Relaxed structures from a DFT study of the 180° domain wall on (10-10) in wurtzite Al0.704Sc0.296N

They can include metastable forms and reference structures, such as a clean host or a free molecule. Learned potentials proposed many of the starting structures, and made any amorphous part.

The alloy with the wall at one place (Al76N108Sc32), relaxed in r2SCAN+rVV10:
216
Lattice="9.9839 0 0 0 9.736 0 -0.0401 1.6113 25.3105" pbc="T T T"
N 7.766 8.786 0.792
N 2.702 2.531 0.897
N 7.727 2.487 0.893
N 2.509 8.683 0.902
Sc 9.875 8.775 0.937
Al 4.618 2.394 0.971
Al 9.644 2.408 0.991
N 7.833 5.487 0.97
Al 9.736 5.537 1.032
Al 4.521 8.802 0.986
N 2.683 5.603 1.15
Al 4.572 5.578 1.064
N 5.045 0.72 1.765
Sc 7.207 0.713 1.786
Al 7.147 3.999 1.846
Sc 2.205 0.775 1.865
N 0.25 3.957 1.898
Al 2.131 4.012 1.897
N 5.235 3.974 1.906
N 5.073 7.212 1.907
Sc 7.196 7.178 1.898
N 0.083 0.837 1.956
N 0.233 7.041 2.048
Al 2.136 7.144 2.006
Al 4.633 4.041 3.747
Al 9.632 4.012 3.717
N 2.746 4.093 3.667
N 7.74 4.119 3.652
N 2.701 0.576 3.821
Sc 4.758 0.666 3.804
Al 9.58 0.69 3.793
Al 4.604 7.14 3.771
N 2.69 7.201 3.844
N 7.643 0.577 3.855
N 7.792 7.148 3.898
Al 9.658 7.138 3.852
N 0.098 2.36 4.569
N 5.317 8.619 4.624
Sc 2.241 2.367 4.687
Sc 7.207 2.435 4.716
Al 2.151 5.561 4.684
N 5.238 5.581 4.683
Al 7.149 5.591 4.706
Al 7.188 8.689 4.729
N 0.178 8.804 4.713
Al 2.091 8.797 4.715
N 5.034 2.506 4.783
N 0.242 5.542 4.756
N 2.803 5.405 6.457
Al 4.687 5.497 6.538
N 7.688 5.528 6.548
N 2.662 8.916 6.504
Al 4.571 2.415 6.626
Sc 9.815 2.407 6.63
N 7.783 2.525 6.646
Al 9.598 5.587 6.578
N 7.658 8.641 6.561
Al 9.584 8.728 6.568
Sc 4.751 8.777 6.564
N 2.58 2.311 6.74
N 5.223 0.852 7.416
Sc 2.194 7.153 7.448
N 0.122 0.532 7.547
Al 2.07 0.644 7.524
Sc 7.297 0.749 7.495
Al 2.173 3.983 7.531
N 5.224 3.961 7.519
Al 7.128 4.006 7.541
Al 7.142 7.072 7.505
N 0.115 7.173 7.504
N 0.295 4.177 7.611
N 5.212 7.014 7.58
N 2.801 3.864 9.287
Al 4.677 3.972 9.345
N 7.724 7.034 9.308
N 2.551 0.66 9.356
Sc 4.655 0.723 9.38
Al 9.67 0.706 9.388
N 7.702 3.978 9.361
Al 9.614 4.024 9.365
Al 9.61 7.136 9.361
Al 4.678 7.169 9.399
N 2.776 7.318 9.392
N 7.766 0.852 9.481
N 0.243 2.376 10.118
Al 2.133 2.333 10.163
Al 7.149 2.419 10.307
N 5.271 2.46 10.295
Al 7.115 5.526 10.273
Sc 2.251 5.577 10.332
N 5.163 5.568 10.3
N 5.241 8.713 10.341
N 0.115 8.785 10.344
Al 2.08 8.812 10.291
N 0.167 5.583 10.35
Sc 7.311 8.8 10.358
N 2.742 2.37 11.945
Sc 9.676 2.329 12.148
Al 4.666 2.396 12.057
N 7.721 5.469 12.068
N 2.727 8.723 12.057
Al 4.637 8.776 12.122
N 7.599 2.361 12.154
Al 4.675 5.622 12.152
Al 9.616 5.589 12.181
N 2.792 5.713 12.308
Al 9.673 8.837 12.259
N 7.787 8.977 12.356
N 5.218 3.978 12.923
Al 7.143 3.955 13.036
N 5.179 7.218 13.036
N 5.095 10.493 13.049
Sc 2.209 3.967 13.143
N 0.18 7.198 13.124
Al 2.122 7.267 13.088
Sc 2.355 10.437 13.114
Al 7.088 10.549 13.113
N 0.126 4.068 13.2
Sc 7.244 7.167 13.151
N 0.296 10.364 13.176
Al 4.616 7.313 14.828
Sc 4.837 3.868 14.941
N 2.709 7.431 14.882
N 7.799 10.669 14.869
N 7.589 3.978 14.958
Al 9.592 3.995 15.033
Al 9.729 7.155 15.033
Al 4.661 10.446 14.971
Al 9.68 10.514 14.964
N 2.802 3.787 15.087
N 7.862 7.028 15.1
N 2.778 10.481 15.18
N 5.264 8.838 15.624
N 5.097 5.742 15.75
Sc 7.338 8.874 15.827
N 0.214 2.361 15.887
Al 7.181 2.353 15.898
N 0.287 5.557 15.896
Sc 2.408 5.615 15.899
Al 7.084 5.566 15.891
N 0.176 8.872 15.91
Al 2.145 8.898 15.895
N 5.283 2.146 15.988
Al 2.165 2.31 15.988
Sc 5.002 8.916 17.707
Al 0.282 2.346 17.808
N 7.244 2.434 17.784
N 7.143 5.439 17.755
Sc 5.049 5.516 17.825
Al 0.376 5.555 17.781
Al 0.37 8.862 17.829
N 2.345 8.856 17.843
N 7.1 8.864 17.831
N 2.196 2.344 17.887
Al 5.32 2.309 17.878
N 2.345 5.544 18
N 9.678 3.981 18.567
N 9.846 7.202 18.573
Al 7.783 3.96 18.678
Sc 7.744 7.162 18.676
N 4.686 3.766 18.848
Al 2.806 3.866 18.829
Al 2.753 7.217 18.822
N 4.638 7.236 18.752
Al 2.776 10.533 18.808
Sc 7.74 10.488 18.814
N 9.839 10.452 18.765
N 4.692 10.599 18.881
Sc 0.196 3.92 20.603
N 2.268 3.899 20.639
Al 5.312 3.867 20.632
N 7.285 3.927 20.586
Sc 0.214 7.219 20.649
N 2.219 10.509 20.633
N 2.339 7.22 20.683
Sc 5.23 7.239 20.666
Al 0.325 10.486 20.655
Al 5.258 10.535 20.694
N 7.387 7.214 20.764
N 7.149 10.488 20.798
N 4.684 5.425 21.456
Al 2.805 5.505 21.502
Al 2.782 8.914 21.518
N 4.639 8.995 21.526
N 9.65 2.235 21.622
Al 2.827 2.345 21.593
Al 7.756 2.328 21.625
Al 7.78 5.522 21.581
Al 7.803 8.908 21.6
N 9.705 8.965 21.587
N 4.74 2.354 21.657
N 9.667 5.553 21.724
N 2.264 5.431 23.323
N 2.236 8.985 23.314
Al 0.31 2.348 23.407
N 2.197 2.355 23.417
N 7.244 5.423 23.361
Al 0.345 8.914 23.365
N 7.279 8.95 23.39
Al 5.295 2.336 23.509
N 7.211 2.357 23.466
Al 0.361 5.494 23.463
Sc 5.174 5.512 23.46
Sc 5.195 8.912 23.503
Al 7.862 10.493 24.246
N 9.768 10.477 24.192
Al 2.774 3.919 24.316
Al 7.819 3.941 24.318
Sc 7.832 7.176 24.267
Al 2.714 10.502 24.299
N 4.675 3.822 24.427
N 9.759 3.927 24.371
N 0.05 7.219 24.383
Sc 2.518 7.221 24.396
N 4.606 10.6 24.448
N 4.699 7.206 24.515
